Relaxed crystal structures

Na2Pt8P (Amm2), relaxed in r2SCAN:
{"group": "Amm2", "cell": {"a": 4.219, "b": 17.172, "c": 5.366}, "sites": [["Na", "4d", 0, 0.1195, 0], ["Pt", "2a", 0, 0, 0.4907], ["Pt", "2b", 0.5, 0, 0.8675], ["Pt", "4d", 0, 0.2009, 0.5017], ["Pt", "4e", 0.5, 0.1093, 0.503], ["Pt", "4e", 0.5, 0.2505, 0.2563], ["P", "2b", 0.5, 0, 0.2704]]}

Sr2Pt8As (Amm2), relaxed in r2SCAN:
{"group": "Amm2", "cell": {"a": 4.26, "b": 17.854, "c": 5.509}, "sites": [["Sr", "4d", 0, 0.1224, 0], ["Pt", "2a", 0, 0, 0.5047], ["Pt", "2b", 0.5, 0, 0.8452], ["Pt", "4d", 0, 0.2021, 0.5012], ["Pt", "4e", 0.5, 0.1133, 0.5026], ["Pt", "4e", 0.5, 0.251, 0.2545], ["As", "2b", 0.5, 0, 0.2665]]}

K2Pt8P (Amm2), relaxed in r2SCAN:
{"group": "Amm2", "cell": {"a": 4.182, "b": 17.795, "c": 5.464}, "sites": [["K", "4d", 0, 0.1193, 0], ["Pt", "2a", 0, 0, 0.4904], ["Pt", "2b", 0.5, 0, 0.8646], ["Pt", "4d", 0, 0.2003, 0.4989], ["Pt", "4e", 0.5, 0.1087, 0.4971], ["Pt", "4e", 0.5, 0.2501, 0.2507], ["P", "2b", 0.5, 0, 0.2719]]}

RbK2Pt8 (P63/mmc), relaxed in r2SCAN:
{"group": "P6_3/mmc", "cell": {"a": 5.44, "c": 17.414}, "sites": [["Rb", "2c", "1/3", "2/3", 0.25], ["K", "4f", "1/3", "2/3", 0.0335], ["Pt", "2a", 0, 0, 0], ["Pt", "2d", "1/3", "2/3", 0.75], ["Pt", "12k", 0.8357, 0.6714, 0.1289]]}

K2Pt8Ge (Amm2), relaxed in PBEsol:
{"group": "Amm2", "cell": {"a": 4.194, "b": 17.764, "c": 5.502}, "sites": [["K", "4d", 0, 0.1196, 0], ["Pt", "2a", 0, 0, 0.4992], ["Pt", "2b", 0.5, 0, 0.8185], ["Pt", "4d", 0, 0.2025, 0.5007], ["Pt", "4e", 0.5, 0.1141, 0.5049], ["Pt", "4e", 0.5, 0.2483, 0.2504], ["Ge", "2b", 0.5, 0, 0.2502]]}

K2Pt8P (Amm2), relaxed in PBEsol:
{"group": "Amm2", "cell": {"a": 4.181, "b": 17.585, "c": 5.417}, "sites": [["K", "4d", 0, 0.1186, 0], ["Pt", "2a", 0, 0, 0.4913], ["Pt", "2b", 0.5, 0, 0.8574], ["Pt", "4d", 0, 0.2011, 0.4992], ["Pt", "4e", 0.5, 0.1096, 0.4969], ["Pt", "4e", 0.5, 0.2499, 0.251], ["P", "2b", 0.5, 0, 0.2688]]}

K2Pt8Zn (R-3m), relaxed in r2SCAN:
{"group": "R-3m", "cell": {"a": 5.5, "c": 66.657}, "sites": [["K", "6c", 0, 0, 0.4234], ["K", "6c", 0, 0, 0.2244], ["K", "6c", 0, 0, 0.1749], ["Zn", "3a", 0, 0, 0], ["Zn", "6c", 0, 0, 0.2997], ["Pt", "9e", 0.5, 0, 0], ["Pt", "18h", 0.1676, 0.8324, 0.0331], ["Pt", "18h", 0.8331, 0.1669, 0.0666], ["Pt", "6c", 0, 0, 0.0999], ["Pt", "18h", 0.1669, 0.8331, 0.133], ["Pt", "3b", 0, 0, 0.5]]}

KBa2Pt8 (P3m1), relaxed in r2SCAN:
{"group": "P3m1", "cell": {"a": 5.581, "c": 24.642}, "sites": [["Ba", "1a", 0, 0, 0.0655], ["Ba", "1c", "2/3", "1/3", 0.1278], ["Ba", "1b", "1/3", "2/3", 0.4384], ["Ba", "1a", 0, 0, 0.4949], ["Ba", "1a", 0, 0, 0.6527], ["Ba", "1c", "2/3", "1/3", 0.859], ["K", "1c", "2/3", "1/3", 0.2635], ["K", "1b", "1/3", "2/3", 0.3019], ["K", "1a", 0, 0, 0.8008], ["Pt", "3d", 0.5032, 0.4968, 0.0081], ["Pt", "1b", "1/3", "2/3", 0.1008], ["Pt", "3d", 0.165, 0.835, 0.1909], ["Pt", "1a", 0, 0, 0.2829], ["Pt", "3d", 0.8339, 0.1661, 0.3747], ["Pt", "1c", "2/3", "1/3", 0.4678], ["Pt", "3d", 0.4998, 0.5002, 0.5609], ["Pt", "1b", "1/3", "2/3", 0.6469], ["Pt", "1c", "2/3", "1/3", 0.6509], ["Pt", "3d", 0.5006, 0.4994, 0.7373], ["Pt", "1b", "1/3", "2/3", 0.8261], ["Pt", "3d", 0.1634, 0.8366, 0.918]]}

KBa2Pt8 (Cm), no spin, relaxed in r2SCAN:
{"group": "Cm", "cell": {"a": 9.655, "b": 5.582, "c": 24.781, "beta": 93.74}, "sites": [["Ba", "2a", 0.0109, 0, 0.0655], ["Ba", "2a", 0.6874, 0, 0.1263], ["Ba", "2a", 0.4049, 0, 0.437], ["Ba", "2a", 0.081, 0, 0.4933], ["Ba", "2a", 0.1073, 0, 0.651], ["Ba", "2a", 0.8059, 0, 0.8563], ["K", "2a", 0.7084, 0, 0.2624], ["K", "2a", 0.3818, 0, 0.3012], ["K", "2a", 0.1305, 0, 0.7995], ["Pt", "2a", 0.4935, 0, 0.0079], ["Pt", "4b", 0.2464, 0.2471, 0.0067], ["Pt", "2a", 0.3529, 0, 0.1002], ["Pt", "2a", 0.1966, 0, 0.1905], ["Pt", "4b", 0.948, 0.2474, 0.1906], ["Pt", "2a", 0.0447, 0, 0.2821], ["Pt", "2a", 0.8944, 0, 0.3735], ["Pt", "4b", 0.6438, 0.2508, 0.3735], ["Pt", "2a", 0.7433, 0, 0.4664], ["Pt", "2a", 0.5915, 0, 0.5592], ["Pt", "4b", 0.342, 0.2497, 0.5593], ["Pt", "2a", 0.4395, 0, 0.645], ["Pt", "2a", 0.7746, 0, 0.6487], ["Pt", "2a", 0.6206, 0, 0.7345], ["Pt", "4b", 0.3705, 0.2509, 0.7348], ["Pt", "2a", 0.4658, 0, 0.8239], ["Pt", "2a", 0.323, 0, 0.9151], ["Pt", "4b", 0.0709, 0.2517, 0.9172]]}

KBa2Pt8 (Cm), no spin, relaxed in r2SCAN:
{"group": "Cm", "cell": {"a": 9.656, "b": 5.592, "c": 25.133, "beta": 101.28}, "sites": [["Ba", "2a", 0.0328, 0, 0.0655], ["Ba", "2a", 0.7327, 0, 0.1263], ["Ba", "2a", 0.5593, 0, 0.4377], ["Ba", "2a", 0.2547, 0, 0.4942], ["Ba", "2a", 0.3354, 0, 0.6521], ["Ba", "2a", 0.11, 0, 0.8576], ["K", "2a", 0.8025, 0, 0.2628], ["K", "2a", 0.4898, 0, 0.3016], ["K", "2a", 0.4121, 0, 0.8011], ["Pt", "2a", 0.5054, 0, 0.006], ["Pt", "4b", 0.2567, 0.2449, 0.0082], ["Pt", "2a", 0.3847, 0, 0.0995], ["Pt", "2a", 0.265, 0, 0.1912], ["Pt", "4b", 0.0159, 0.2483, 0.1905], ["Pt", "2a", 0.1462, 0, 0.2825], ["Pt", "2a", 0.0269, 0, 0.374], ["Pt", "4b", 0.7765, 0.2509, 0.3742], ["Pt", "2a", 0.9078, 0, 0.4672], ["Pt", "2a", 0.7884, 0, 0.5603], ["Pt", "4b", 0.5386, 0.2494, 0.5602], ["Pt", "2a", 0.6652, 0, 0.6461], ["Pt", "2a", 1.0012, 0, 0.6499], ["Pt", "2a", 0.8783, 0, 0.7356], ["Pt", "4b", 0.629, 0.2498, 0.7362], ["Pt", "2a", 0.7593, 0, 0.8264], ["Pt", "2a", 0.6372, 0, 0.9197], ["Pt", "4b", 0.3868, 0.2551, 0.9169]]}

RbBa3Pt8 (R3m), relaxed in r2SCAN:
{"group": "R3m", "cell": {"a": 5.637, "c": 27.568}, "sites": [["Rb", "3a", 0, 0, 0.0625], ["Ba", "3a", 0, 0, 0.4334], ["Ba", "3a", 0, 0, 0.5606], ["Ba", "3a", 0, 0, 0.9398], ["Pt", "3a", 0, 0, 0.7491], ["Pt", "3a", 0, 0, 0.249], ["Pt", "9b", 0.501, 0.499, -0.0018], ["Pt", "9b", 0.8325, 0.1675, 0.1666]]}

RbBa2Pt8 (Cm), relaxed in r2SCAN:
{"group": "Cm", "cell": {"a": 9.694, "b": 5.616, "c": 25.271, "beta": 101.31}, "sites": [["Ba", "2a", 0.0328, 0, 0.0655], ["Ba", "2a", 0.7329, 0, 0.1259], ["Ba", "2a", 0.4931, 0, 0.3074], ["Ba", "2a", 0.2554, 0, 0.4936], ["Ba", "2a", 0.3373, 0, 0.6527], ["Ba", "2a", 0.1124, 0, 0.8596], ["Rb", "2a", 0.8028, 0, 0.262], ["Rb", "2a", 0.564, 0, 0.4454], ["Rb", "2a", 0.4145, 0, 0.8027], ["Pt", "2a", 0.5067, 0, 0.0072], ["Pt", "4b", 0.2576, 0.2441, 0.0096], ["Pt", "2a", 0.3852, 0, 0.1002], ["Pt", "2a", 0.2653, 0, 0.1911], ["Pt", "4b", 0.0166, 0.248, 0.1904], ["Pt", "2a", 0.1473, 0, 0.2838], ["Pt", "2a", 0.0289, 0, 0.3771], ["Pt", "4b", 0.7789, 0.2503, 0.3772], ["Pt", "2a", 0.9101, 0, 0.4699], ["Pt", "2a", 0.792, 0, 0.5632], ["Pt", "4b", 0.5408, 0.2507, 0.5631], ["Pt", "2a", 0.6675, 0, 0.6478], ["Pt", "2a", 0.004, 0, 0.6517], ["Pt", "2a", 0.8798, 0, 0.7362], ["Pt", "4b", 0.6311, 0.2492, 0.7368], ["Pt", "2a", 0.7615, 0, 0.8281], ["Pt", "2a", 0.6402, 0, 0.9218], ["Pt", "4b", 0.3889, 0.2567, 0.9192]]}

RbBa2Pt8 (R3m), relaxed in r2SCAN:
{"group": "R3m", "cell": {"a": 5.522, "c": 27.107}, "sites": [["Rb", "3a", 0, 0, 0.0625], ["Ba", "3a", 0, 0, 0.4431], ["Ba", "3a", 0, 0, 0.9344], ["Pt", "3a", 0, 0, 0.7502], ["Pt", "3a", 0, 0, 0.2501], ["Pt", "9b", 0.5012, 0.4988, -0.0015], ["Pt", "9b", 0.8335, 0.1665, 0.1688]]}

RbBa2Pt8 (Cm), relaxed in r2SCAN:
{"group": "Cm", "cell": {"a": 10.678, "b": 11.21, "c": 13.949, "beta": 100.87}, "sites": [["Rb", "2a", 0, 0, 0], ["Rb", "2a", 0.0423, 0, 0.3139], ["Rb", "2a", 0.4072, 0, 0.5672], ["Ba", "2a", 0.0855, 0, 0.6372], ["Ba", "2a", 0.3264, 0, 0.9128], ["Ba", "2a", 0.3652, 0, 0.2471], ["Ba", "2a", 0.6825, 0, 0.1087], ["Ba", "2a", 0.7105, 0, 0.7751], ["Ba", "2a", 0.7231, 0, 0.4429], ["Pt", "4b", 0.0028, 0.2714, 0.936], ["Pt", "4b", 0.0826, 0.2445, 0.7694], ["Pt", "4b", 0.084, 0.2761, 0.2692], ["Pt", "4b", 0.1662, 0.263, 0.602], ["Pt", "4b", 0.1675, 0.2383, 0.103], ["Pt", "4b", 0.2492, 0.2388, 0.4356], ["Pt", "4b", 0.2515, 0.2623, 0.9369], ["Pt", "4b", 0.3335, 0.2644, 0.2697], ["Pt", "4b", 0.3349, 0.2444, 0.7693], ["Pt", "4b", 0.4151, 0.2715, 0.6023], ["Pt", "4b", 0.4181, 0.2344, 0.1031], ["Pt", "4b", 0.4989, 0.2425, 0.4358]]}
